Relaxed structures from a DFT study of Ti substituting for Si at the coincidence interface of C54 TiSi2(001) with Ta-terminated WC-type TaN(0001)

They can include metastable forms and reference structures, such as a clean host or a free molecule. Learned potentials proposed many of the starting structures, and made any amorphous part.

A periodic cell (N57Si83Ta76Ti43), relaxed in r2SCAN with the first 59 atoms held:
259
Lattice="11.873 4.1324 0 2.3153 12.3972 0 0.4343 0.3208 24.1686" pbc="T T T"
Si 9.677 5.184 0.043
Si 1.862 6.778 0.019
Si 11.534 9.243 0.044
Si 6.886 9.517 0.03
Si 9.254 13.651 0
Si 4.654 2.365 0.056
Si 4.646 5.151 0.074
Si 6.914 6.719 0.055
Si 11.966 6.687 0.053
Ti 7.105 4.066 0.214
Ti 4.449 7.797 0.209
Si 2.211 9.549 0.192
Ti 6.93 12.13 0.25
Si 11.642 14.684 0.176
Ti 2.358 3.856 0.275
Ti 9.185 8.05 0.252
Ti 11.47 12.011 0.262
Ti 2.332 12.211 0.251
Si 2.337 1.17 0.476
Si 9.191 10.695 0.472
N 4.454 2.196 20.539
N 1.575 2.393 20.547
N 8.96 4.377 20.502
N 6.085 4.59 20.497
N 3.201 4.788 20.518
N 10.556 6.762 20.51
N 7.686 6.989 20.485
N 4.837 7.207 20.481
N 1.982 7.398 20.511
N 12.201 9.172 20.499
N 9.325 9.377 20.541
N 6.466 9.595 20.469
N 3.54 9.807 20.475
N 8.063 11.978 20.526
N 5.159 12.203 20.525
N 12.563 14.166 20.527
N 9.671 14.342 20.477
N 14.159 16.542 20.509
N 10.945 11.767 20.552
Ta 7.452 3.585 21.884
Ta 4.952 8.907 21.865
Ta 6.556 11.261 21.943
Ta 8.157 13.649 21.947
Ta 4.6 3.892 22.011
Ta 1.677 4.059 21.974
Ta 11.893 5.793 21.985
Ta 8.993 6.063 21.969
Ta 6.201 6.26 21.992
Ta 3.402 6.442 21.974
Ta 10.73 8.451 21.969
Ta 7.803 8.623 21.984
Ta 2.095 9.028 22.011
Ta 12.369 10.837 21.98
Ta 3.634 11.432 21.972
Ta 11.091 13.462 21.982
Ta 12.641 15.888 22.016
Ta 2.965 1.464 22.104
Ta 9.436 11.041 22.095
Si 5.025 10.939 24.163
Ti 3.352 5.934 2.212
Ti 8.178 5.941 2.198
Si 8.241 3.192 2.294
Si 5.743 4.529 2.276
Si 10.537 4.52 2.303
Si 0.967 4.565 2.293
Si 5.787 7.342 2.278
Si 10.559 7.317 2.27
Si 3.286 8.671 2.292
Ti 5.715 10.066 2.279
Si 12.851 11.484 2.325
Ti 8.123 14.207 2.303
Ti 1.02 1.836 2.395
Si 3.476 3.167 2.385
Si 8.046 8.717 2.351
Ti 10.505 10.042 2.396
Si 3.417 11.468 2.379
Si 8.093 11.483 2.421
Si 5.758 12.8 2.427
Si 10.425 12.806 2.396
Ti 12.86 14.199 2.362
Si 3.323 4.57 4.449
Si 8.09 4.569 4.398
Ti 5.734 5.939 4.416
Ti 10.515 5.936 4.43
Si 3.387 7.312 4.42
Si 8.159 7.313 4.404
Si 5.671 8.663 4.413
Si 0.99 0.416 4.48
Ti 3.394 1.818 4.521
Si 1.045 3.234 4.508
Si 5.813 3.217 4.451
Si 10.453 8.645 4.492
Ti 3.342 10.049 4.456
Ti 8.089 10.063 4.491
Ti 12.853 10.069 4.472
Si 5.738 11.428 4.475
Si 10.49 11.464 4.503
Si 8.064 12.844 4.503
Si 12.821 12.808 4.468
Ti 10.468 14.23 4.466
Si 12.873 15.594 4.457
Ti 9.322 3.896 6.542
Si 6.969 5.284 6.547
Si 9.257 6.601 6.546
Ti 6.915 8.017 6.523
Si 2.135 2.503 6.644
Si 6.933 2.499 6.592
Ti 4.569 3.88 6.587
Si 2.21 5.257 6.645
Si 11.73 5.292 6.585
Si 4.492 6.61 6.565
Ti 2.159 7.978 6.585
Ti 11.662 8.003 6.641
Si 4.565 9.368 6.558
Si 9.323 9.409 6.592
Si 11.632 10.748 6.614
Si 2.132 10.754 6.566
Si 6.88 10.79 6.584
Ti 4.534 12.15 6.573
Ti 9.284 12.174 6.626
Si 6.946 13.549 6.632
Si 11.68 13.515 6.575
Si 6.844 6.653 8.636
Si 6.88 9.42 8.633
Si 4.533 10.728 8.643
Si 11.645 14.854 8.635
Si 2.223 1.093 8.719
Si 4.487 2.492 8.747
Ti 6.879 3.915 8.691
Si 4.579 5.298 8.684
Ti 9.298 7.98 8.668
Si 2.192 9.406 8.661
Si 9.209 10.744 8.705
Ti 11.648 12.142 8.732
Ti 13.937 16.29 8.697
Si 9.268 5.228 8.759
Si 2.098 6.618 8.812
Si 11.595 6.6 8.794
Ti 4.513 8.005 8.76
Si 11.661 9.429 8.773
Ti 6.908 12.154 8.773
Si 9.349 13.617 8.812
Ti 2.127 3.882 8.858
Si 8.006 8.717 10.585
Si 3.427 11.498 10.601
Ti 1.099 1.795 10.82
Ti 3.46 5.743 10.834
Ti 7.972 6.114 10.791
Ti 10.318 10.017 10.835
Ti 5.721 10.088 10.817
Ti 13.001 14.276 10.818
Ti 8.013 14.358 10.83
Ti 8.473 3.333 10.853
Si 12.866 11.651 10.936
Si 10.356 12.746 10.948
Si 3.343 3.12 11.006
Si 10.322 7.255 11.018
Si 5.705 7.498 11.022
Si 5.697 12.704 10.988
Si 6.022 4.504 11.096
Si 10.712 4.689 11.127
Si 3.39 8.598 11.058
Si 12.593 8.879 11.07
Si 8.058 11.585 11.088
Ta 7.824 8.641 13.14
Ta 3.673 11.471 13.146
Ta 3.007 1.499 13.229
Ta 4.593 3.868 13.243
Ta 9.124 6.019 13.245
Ta 6.183 6.233 13.233
Ta 7.41 3.659 13.309
Ta 1.786 4.032 13.283
Ta 11.947 5.795 13.307
Ta 10.758 8.431 13.273
Ta 4.939 8.868 13.284
Ta 2.029 9.027 13.278
Ta 12.349 10.748 13.266
Ta 9.484 11.055 13.281
Ta 6.552 11.269 13.29
Ta 11.072 13.466 13.277
Ta 8.21 13.589 13.343
Ta 12.633 15.777 13.311
Ta 3.314 6.501 13.357
N 4.488 2.186 14.738
N 1.597 2.392 14.741
N 8.962 4.361 14.749
N 6.071 4.593 14.748
N 10.586 6.766 14.746
N 7.716 6.978 14.681
N 4.845 7.194 14.747
N 9.333 9.364 14.697
N 6.451 9.588 14.701
N 3.553 9.81 14.715
N 10.957 11.75 14.743
N 5.168 12.204 14.707
N 14.171 16.528 14.728
N 3.224 4.802 14.759
N 1.927 7.407 14.777
N 12.239 9.123 14.752
N 8.066 11.953 14.764
N 12.561 14.137 14.762
N 9.685 14.368 14.764
Ta 7.831 8.642 16.137
Ta 2.978 1.46 16.173
Ta 7.474 3.64 16.179
Ta 4.592 3.852 16.179
Ta 1.717 4.064 16.185
Ta 11.97 5.811 16.179
Ta 9.087 6.036 16.162
Ta 6.214 6.257 16.161
Ta 3.332 6.466 16.189
Ta 10.707 8.42 16.173
Ta 4.948 8.864 16.159
Ta 2.065 9.077 16.181
Ta 12.323 10.809 16.187
Ta 9.444 11.025 16.18
Ta 6.561 11.249 16.168
Ta 3.677 11.471 16.151
Ta 11.056 13.418 16.187
Ta 8.175 13.639 16.188
Ta 12.668 15.82 16.182
N 4.469 2.186 17.634
N 1.595 2.401 17.636
N 8.971 4.367 17.622
N 6.088 4.584 17.62
N 3.211 4.794 17.633
N 10.585 6.758 17.624
N 7.709 6.982 17.608
N 4.832 7.195 17.614
N 1.948 7.409 17.633
N 12.205 9.146 17.632
N 9.324 9.368 17.62
N 6.449 9.587 17.605
N 3.561 9.81 17.611
N 10.94 11.754 17.635
N 8.061 11.972 17.629
N 5.172 12.199 17.621
N 12.556 14.15 17.632
N 9.674 14.364 17.63
N 14.168 16.544 17.623
Ta 4.945 8.866 19.045
Ta 2.967 1.464 19.098
Ta 7.469 3.638 19.061
Ta 4.586 3.853 19.081
Ta 1.706 4.071 19.085
Ta 11.959 5.816 19.081
Ta 9.083 6.037 19.066
Ta 6.204 6.252 19.059
Ta 3.331 6.463 19.075
Ta 10.7 8.43 19.077
Ta 7.827 8.652 19.058
Ta 2.063 9.08 19.076
Ta 12.324 10.817 19.084
Ta 9.444 11.035 19.098
Ta 6.559 11.258 19.066
Ta 3.673 11.475 19.065
Ta 11.057 13.421 19.082
Ta 8.17 13.64 19.077
Ta 12.665 15.819 19.079

A periodic cell (N57Si83Ta76Ti43), relaxed in r2SCAN with the first 59 atoms held:
259
Lattice="11.873 4.1324 0 2.3153 12.3972 0 0.4343 0.3208 24.1686" pbc="T T T"
Si 9.677 5.184 0.043
Si 1.862 6.778 0.019
Si 11.534 9.243 0.044
Si 6.886 9.517 0.03
Si 9.254 13.651 0
Si 4.654 2.365 0.056
Si 4.646 5.151 0.074
Si 6.914 6.719 0.055
Si 11.966 6.687 0.053
Ti 7.105 4.066 0.214
Ti 4.449 7.797 0.209
Si 2.211 9.549 0.192
Ti 6.93 12.13 0.25
Si 11.642 14.684 0.176
Ti 2.358 3.856 0.275
Ti 9.185 8.05 0.252
Ti 11.47 12.011 0.262
Ti 2.332 12.211 0.251
Si 2.337 1.17 0.476
Si 9.191 10.695 0.472
N 4.454 2.196 20.539
N 1.575 2.393 20.547
N 8.96 4.377 20.502
N 6.085 4.59 20.497
N 3.201 4.788 20.518
N 10.556 6.762 20.51
N 7.686 6.989 20.485
N 4.837 7.207 20.481
N 1.982 7.398 20.511
N 12.201 9.172 20.499
N 9.325 9.377 20.541
N 6.466 9.595 20.469
N 3.54 9.807 20.475
N 8.063 11.978 20.526
N 5.159 12.203 20.525
N 12.563 14.166 20.527
N 9.671 14.342 20.477
N 14.159 16.542 20.509
N 10.945 11.767 20.552
Ta 7.452 3.585 21.884
Ta 4.952 8.907 21.865
Ta 6.556 11.261 21.943
Ta 8.157 13.649 21.947
Ta 4.6 3.892 22.011
Ta 1.677 4.059 21.974
Ta 11.893 5.793 21.985
Ta 8.993 6.063 21.969
Ta 6.201 6.26 21.992
Ta 3.402 6.442 21.974
Ta 10.73 8.451 21.969
Ta 7.803 8.623 21.984
Ta 2.095 9.028 22.011
Ta 12.369 10.837 21.98
Ta 3.634 11.432 21.972
Ta 11.091 13.462 21.982
Ta 12.641 15.888 22.016
Ta 2.965 1.464 22.104
Ta 9.436 11.041 22.095
Si 5.025 10.939 24.163
Ti 3.368 5.938 2.217
Ti 8.191 5.935 2.2
Si 8.259 3.195 2.303
Si 5.754 4.539 2.289
Si 10.548 4.517 2.31
Si 0.982 4.567 2.294
Si 5.8 7.336 2.281
Si 10.573 7.313 2.263
Si 3.299 8.675 2.301
Si 8.056 8.712 2.343
Ti 5.728 10.07 2.275
Si 12.866 11.487 2.324
Ti 8.139 14.222 2.304
Ti 1.035 1.838 2.398
Si 3.494 3.179 2.383
Ti 10.516 10.043 2.39
Si 3.425 11.463 2.384
Si 8.106 11.502 2.408
Si 5.771 12.815 2.418
Si 10.441 12.817 2.403
Ti 12.873 14.201 2.371
Si 8.134 4.563 4.433
Ti 5.793 5.939 4.447
Ti 10.555 5.935 4.429
Si 3.443 7.312 4.434
Si 8.222 7.308 4.4
Si 5.717 8.669 4.411
Ti 8.139 10.069 4.448
Si 1.022 0.417 4.484
Ti 3.424 1.827 4.515
Si 1.076 3.238 4.509
Si 5.849 3.229 4.477
Si 3.368 4.572 4.46
Si 10.494 8.637 4.479
Ti 3.393 10.046 4.478
Ti 12.892 10.067 4.467
Si 5.758 11.439 4.454
Si 10.538 11.461 4.488
Si 12.859 12.809 4.485
Si 8.09 12.861 4.484
Ti 10.499 14.237 4.483
Si 12.903 15.594 4.477
Ti 6.96 7.95 6.49
Si 6.928 10.874 6.495
Si 6.953 2.512 6.644
Ti 4.596 3.878 6.624
Ti 9.371 3.866 6.603
Si 2.253 5.247 6.64
Si 7.02 5.253 6.628
Si 11.77 5.301 6.584
Si 4.534 6.586 6.594
Si 9.301 6.555 6.562
Ti 2.223 7.982 6.592
Ti 11.688 8.01 6.638
Si 4.683 9.372 6.607
Si 9.28 9.367 6.589
Si 2.173 10.746 6.574
Si 11.686 10.742 6.594
Ti 4.567 12.154 6.58
Ti 9.326 12.18 6.582
Si 11.731 13.528 6.587
Si 6.987 13.563 6.612
Si 2.179 2.512 6.655
Ti 7.115 9.518 8.616
Si 9.411 10.778 8.603
Si 2.32 1.103 8.719
Si 6.909 6.733 8.725
Ti 9.412 7.926 8.692
Si 2.274 9.412 8.673
Si 4.686 10.71 8.686
Ti 11.714 12.142 8.701
Si 11.709 14.855 8.744
Ti 14.073 16.285 8.672
Si 4.582 2.482 8.794
Si 9.407 5.226 8.777
Si 4.648 5.281 8.769
Si 2.118 6.611 8.765
Si 11.68 6.609 8.798
Ti 4.536 7.972 8.776
Si 11.7 9.434 8.773
Ti 6.986 12.22 8.778
Si 9.425 13.539 8.772
Ti 2.18 3.877 8.878
Ti 7.017 3.881 8.859
Si 3.493 11.466 10.598
Si 7.977 8.394 10.654
Ti 1.178 1.786 10.82
Ti 8.024 5.834 10.829
Ti 10.14 9.874 10.792
Ti 13.055 14.288 10.813
Ti 3.281 5.735 10.852
Ti 5.801 10.05 10.897
Si 12.959 11.653 10.903
Si 10.452 12.557 10.894
Ti 8.268 14.388 10.864
Si 3.469 3.084 11.011
Si 8.501 3.06 11.023
Si 5.704 4.627 11.022
Si 10.797 4.603 11.016
Si 5.68 7.413 11.018
Si 5.722 12.671 11.05
Si 10.324 7.128 11.055
Si 3.434 8.591 11.076
Si 12.509 8.897 11.072
Si 8.015 11.676 11.135
Ta 3.664 11.468 13.144
Ta 7.823 8.634 13.183
Ta 12.339 10.77 13.228
Ta 11.018 13.489 13.214
Ta 2.974 1.505 13.25
Ta 7.368 3.66 13.268
Ta 4.576 3.862 13.262
Ta 1.771 4.05 13.268
Ta 11.928 5.8 13.279
Ta 9.106 6.054 13.288
Ta 6.18 6.217 13.254
Ta 10.741 8.445 13.263
Ta 4.942 8.857 13.303
Ta 2.017 9.035 13.267
Ta 9.461 11.067 13.265
Ta 6.534 11.254 13.32
Ta 12.587 15.793 13.252
Ta 3.328 6.506 13.377
Ta 8.141 13.588 13.369
N 1.578 2.397 14.735
N 8.937 4.365 14.729
N 10.581 6.779 14.748
N 7.704 6.975 14.71
N 12.233 9.135 14.733
N 9.326 9.376 14.701
N 6.446 9.583 14.729
N 3.541 9.81 14.713
N 10.94 11.769 14.715
N 5.148 12.204 14.718
N 12.54 14.147 14.724
N 9.656 14.375 14.738
N 14.143 16.53 14.696
N 4.461 2.194 14.759
N 6.063 4.589 14.754
N 3.21 4.808 14.764
N 4.842 7.195 14.768
N 1.917 7.411 14.762
N 8.053 11.949 14.777
Ta 3.66 11.473 16.147
Ta 2.961 1.462 16.18
Ta 7.462 3.64 16.169
Ta 4.578 3.855 16.188
Ta 1.704 4.07 16.181
Ta 11.956 5.814 16.17
Ta 9.079 6.037 16.168
Ta 6.205 6.257 16.174
Ta 3.32 6.47 16.193
Ta 10.701 8.428 16.17
Ta 7.824 8.645 16.153
Ta 4.937 8.866 16.169
Ta 2.05 9.082 16.17
Ta 12.312 10.819 16.172
Ta 9.436 11.031 16.177
Ta 6.548 11.252 16.181
Ta 11.045 13.425 16.165
Ta 8.162 13.641 16.194
Ta 12.653 15.821 16.161
N 4.459 2.188 17.639
N 1.584 2.404 17.634
N 8.964 4.366 17.615
N 6.082 4.583 17.622
N 3.201 4.797 17.635
N 10.58 6.761 17.622
N 7.703 6.982 17.616
N 4.824 7.197 17.62
N 1.938 7.413 17.628
N 12.199 9.152 17.626
N 9.32 9.373 17.622
N 6.442 9.589 17.613
N 3.55 9.812 17.609
N 10.934 11.76 17.626
N 8.055 11.974 17.632
N 5.16 12.2 17.623
N 12.545 14.154 17.619
N 9.667 14.366 17.623
N 14.156 16.544 17.614
Ta 4.94 8.867 19.049
Ta 2.962 1.465 19.1
Ta 7.466 3.638 19.058
Ta 4.582 3.854 19.084
Ta 1.701 4.073 19.084
Ta 11.954 5.817 19.079
Ta 9.081 6.037 19.067
Ta 6.201 6.252 19.063
Ta 3.325 6.464 19.076
Ta 10.698 8.432 19.076
Ta 7.825 8.653 19.062
Ta 2.057 9.082 19.072
Ta 12.319 10.82 19.079
Ta 9.442 11.037 19.097
Ta 6.554 11.259 19.07
Ta 3.666 11.476 19.064
Ta 11.053 13.423 19.075
Ta 8.166 13.641 19.078
Ta 12.66 15.82 19.073

A slab (N57Si83Ta76Ti43), relaxed in r2SCAN with the first 59 atoms held:
259
Lattice="11.873 4.1324 0 2.3153 12.3972 0 0 0 34.83" pbc="T T F"
N 11.844 4.145 13.745
N 8.96 4.377 13.738
N 6.085 4.59 13.733
N 10.556 6.762 13.746
N 7.686 6.989 13.722
N 4.837 7.207 13.717
N 1.982 7.398 13.747
N 12.201 9.172 13.735
N 6.466 9.595 13.705
N 3.54 9.807 13.711
N 9.671 14.342 13.713
N 4.454 2.196 13.775
N 1.575 2.393 13.783
N 3.201 4.788 13.755
N 9.325 9.377 13.777
N 10.945 11.767 13.788
N 8.063 11.978 13.762
N 5.159 12.203 13.761
N 12.563 14.166 13.763
Ta 7.452 3.585 15.12
Ta 4.952 8.907 15.101
Ta 4.6 3.892 15.247
Ta 1.677 4.059 15.21
Ta 11.893 5.793 15.221
Ta 8.993 6.063 15.205
Ta 6.201 6.26 15.228
Ta 3.402 6.442 15.21
Ta 10.73 8.451 15.205
Ta 7.803 8.623 15.22
Ta 2.095 9.028 15.248
Ta 12.369 10.837 15.216
Ta 6.556 11.261 15.179
Ta 3.634 11.432 15.209
Ta 11.091 13.462 15.218
Ta 8.157 13.649 15.183
Ta 2.965 1.464 15.34
Ta 9.436 11.041 15.331
Ta 12.641 15.888 15.252
Si 10.111 5.504 17.448
Si 2.297 7.098 17.423
Si 11.968 9.564 17.449
Si 7.32 9.838 17.435
Si 5.025 10.939 17.399
Si 9.688 13.972 17.405
Si 5.088 2.686 17.46
Si 5.08 5.472 17.479
Si 7.348 7.04 17.46
Si 12.4 7.008 17.458
Ti 7.539 4.386 17.619
Ti 4.884 8.118 17.614
Si 2.646 9.87 17.597
Si 12.076 15.005 17.581
Ti 2.792 4.176 17.679
Ti 9.619 8.371 17.657
Ti 11.904 12.332 17.666
Ti 2.766 12.532 17.655
Ti 7.364 12.45 17.655
Si 2.771 1.491 17.88
Si 9.625 11.016 17.877
Ti 2.04 10.681 4.433
Ta 2.972 1.466 6.505
Ta 7.473 3.642 6.497
Ta 4.589 3.858 6.495
Ta 1.702 4.08 6.508
Ta 11.966 5.823 6.487
Ta 9.086 6.038 6.501
Ta 6.21 6.256 6.5
Ta 3.323 6.467 6.5
Ta 10.707 8.432 6.502
Ta 7.819 8.643 6.497
Ta 4.941 8.863 6.478
Ta 2.056 9.046 6.543
Ta 12.317 10.824 6.503
Ta 9.431 11.046 6.502
Ta 6.55 11.258 6.502
Ta 3.689 11.482 6.529
Ta 11.055 13.432 6.477
Ta 8.171 13.64 6.506
Ta 12.638 15.843 6.543
N 4.47 2.194 7.977
N 1.591 2.414 7.977
N 11.853 4.159 7.983
N 8.946 4.385 7.992
N 6.084 4.582 7.971
N 3.209 4.8 7.976
N 10.585 6.765 7.973
N 7.704 6.982 7.973
N 4.825 7.193 7.967
N 1.94 7.385 7.995
N 12.198 9.152 7.981
N 9.32 9.374 7.974
N 6.44 9.588 7.967
N 3.563 9.807 7.978
N 10.932 11.762 7.974
N 8.056 11.98 7.978
N 5.19 12.21 7.988
N 12.544 14.153 7.981
N 9.666 14.37 7.971
Ta 2.972 1.471 9.411
Ta 7.464 3.642 9.397
Ta 4.586 3.858 9.401
Ta 1.706 4.076 9.407
Ta 11.964 5.819 9.405
Ta 9.083 6.039 9.401
Ta 6.203 6.253 9.394
Ta 3.324 6.466 9.401
Ta 10.699 8.429 9.403
Ta 7.821 8.648 9.396
Ta 4.939 8.864 9.389
Ta 2.058 9.078 9.41
Ta 12.313 10.818 9.407
Ta 9.436 11.039 9.406
Ta 6.556 11.258 9.402
Ta 3.674 11.476 9.408
Ta 11.05 13.429 9.4
Ta 8.169 13.648 9.403
Ta 12.663 15.824 9.411
N 4.824 7.195 10.845
N 6.442 9.592 10.846
N 4.466 2.192 10.865
N 1.589 2.409 10.868
N 11.846 4.153 10.862
N 8.966 4.369 10.853
N 6.084 4.583 10.851
N 3.205 4.798 10.858
N 10.582 6.763 10.859
N 7.703 6.981 10.851
N 1.944 7.41 10.859
N 12.199 9.153 10.861
N 9.322 9.376 10.859
N 3.556 9.807 10.851
N 10.934 11.762 10.863
N 8.057 11.98 10.86
N 5.172 12.205 10.864
N 12.55 14.154 10.861
N 9.669 14.368 10.853
Ta 2.966 1.468 12.334
Ta 7.466 3.639 12.291
Ta 4.583 3.855 12.312
Ta 1.704 4.075 12.316
Ta 11.957 5.82 12.315
Ta 9.081 6.038 12.303
Ta 6.201 6.252 12.294
Ta 3.327 6.464 12.304
Ta 10.699 8.433 12.312
Ta 7.825 8.654 12.299
Ta 4.942 8.866 12.281
Ta 2.059 9.081 12.309
Ta 12.321 10.821 12.314
Ta 9.442 11.039 12.331
Ta 6.557 11.261 12.303
Ta 3.67 11.477 12.305
Ta 11.053 13.424 12.31
Ta 8.168 13.643 12.306
Ta 12.662 15.821 12.312
Ti 3.793 6.253 19.622
Ti 8.613 6.256 19.617
Si 8.685 3.513 19.702
Si 6.183 4.85 19.686
Si 10.971 4.839 19.723
Si 1.406 4.874 19.693
Si 10.999 7.623 19.679
Si 6.23 7.661 19.697
Si 3.727 8.992 19.708
Ti 6.154 10.378 19.699
Si 13.294 11.805 19.723
Ti 8.564 14.521 19.711
Ti 1.461 2.144 19.803
Si 3.915 3.479 19.781
Si 8.488 9.025 19.774
Ti 10.945 10.354 19.797
Si 3.854 11.779 19.795
Si 8.53 11.792 19.83
Si 6.191 13.106 19.834
Si 10.865 13.121 19.8
Ti 13.298 14.519 19.778
Si 3.783 4.882 21.841
Si 8.552 4.879 21.827
Ti 6.195 6.248 21.84
Si 3.843 7.631 21.837
Si 8.609 7.625 21.84
Si 1.45 0.724 21.899
Ti 3.852 2.129 21.92
Si 1.505 3.543 21.9
Si 6.273 3.529 21.856
Ti 1.432 6.25 21.859
Ti 10.971 6.252 21.869
Si 6.121 8.974 21.857
Si 10.898 8.957 21.892
Ti 3.795 10.364 21.885
Ti 8.546 10.372 21.915
Si 6.199 11.741 21.903
Si 10.946 11.777 21.89
Si 13.275 13.12 21.884
Si 8.52 13.153 21.905
Ti 10.922 14.544 21.876
Si 13.325 15.908 21.89
Si 0.31 1.434 24.024
Si 2.604 2.801 24.034
Si 7.371 2.796 24.002
Ti 5.018 4.188 23.973
Ti 9.776 4.196 23.991
Si 2.662 5.569 24.004
Si 7.424 5.566 23.976
Si 4.969 6.932 23.971
Si 9.724 6.931 23.995
Ti 2.628 8.322 24.01
Ti 7.376 8.316 23.982
Ti 12.129 8.31 24.011
Si 5.03 9.728 24.023
Si 9.786 9.688 24.019
Si 2.583 11.079 24.017
Si 7.337 11.071 24.022
Si 12.097 11.058 23.979
Ti 9.743 12.45 24.012
Ti 4.982 12.456 24.009
Si 7.384 13.83 24.019
Si 12.144 13.848 23.98
Si 5.064 2.8 26.098
Si 5.013 5.571 26.1
Si 9.808 5.551 26.133
Si 2.555 6.927 26.128
Si 7.334 6.928 26.11
Si 12.127 6.939 26.134
Si 7.328 9.727 26.121
Si 12.112 9.724 26.117
Si 4.93 11.079 26.146
Si 9.697 11.05 26.139
Ti 12.117 12.447 26.096
Si 9.799 13.82 26.148
Si 12.112 15.181 26.115
Si 2.696 1.408 26.181
Ti 2.642 4.184 26.201
Ti 7.408 4.189 26.165
Ti 4.974 8.285 26.153
Ti 9.716 8.313 26.192
Si 2.679 9.733 26.183
Ti 2.624 12.454 26.195
Ti 7.376 12.466 26.175
Ti 1.466 2.165 28.245
Si 3.998 3.264 28.213
Si 8.732 3.462 28.219
Si 1.253 4.928 28.237
Si 6.02 4.917 28.227
Ti 3.748 6.204 28.218
Ti 8.571 6.263 28.216
Si 6.266 7.538 28.248
Si 11.054 7.567 28.241
Ti 6.051 10.382 28.237
Ti 8.608 14.528 28.239
Si 10.862 4.91 28.255
Si 1.448 7.673 28.263
Si 3.711 8.995 28.318
Si 8.332 9.118 28.259
Ti 10.897 10.366 28.276
Si 8.691 11.789 28.256
Si 5.955 13.039 28.291
Si 10.992 13.101 28.283
Ti 13.296 14.507 28.269
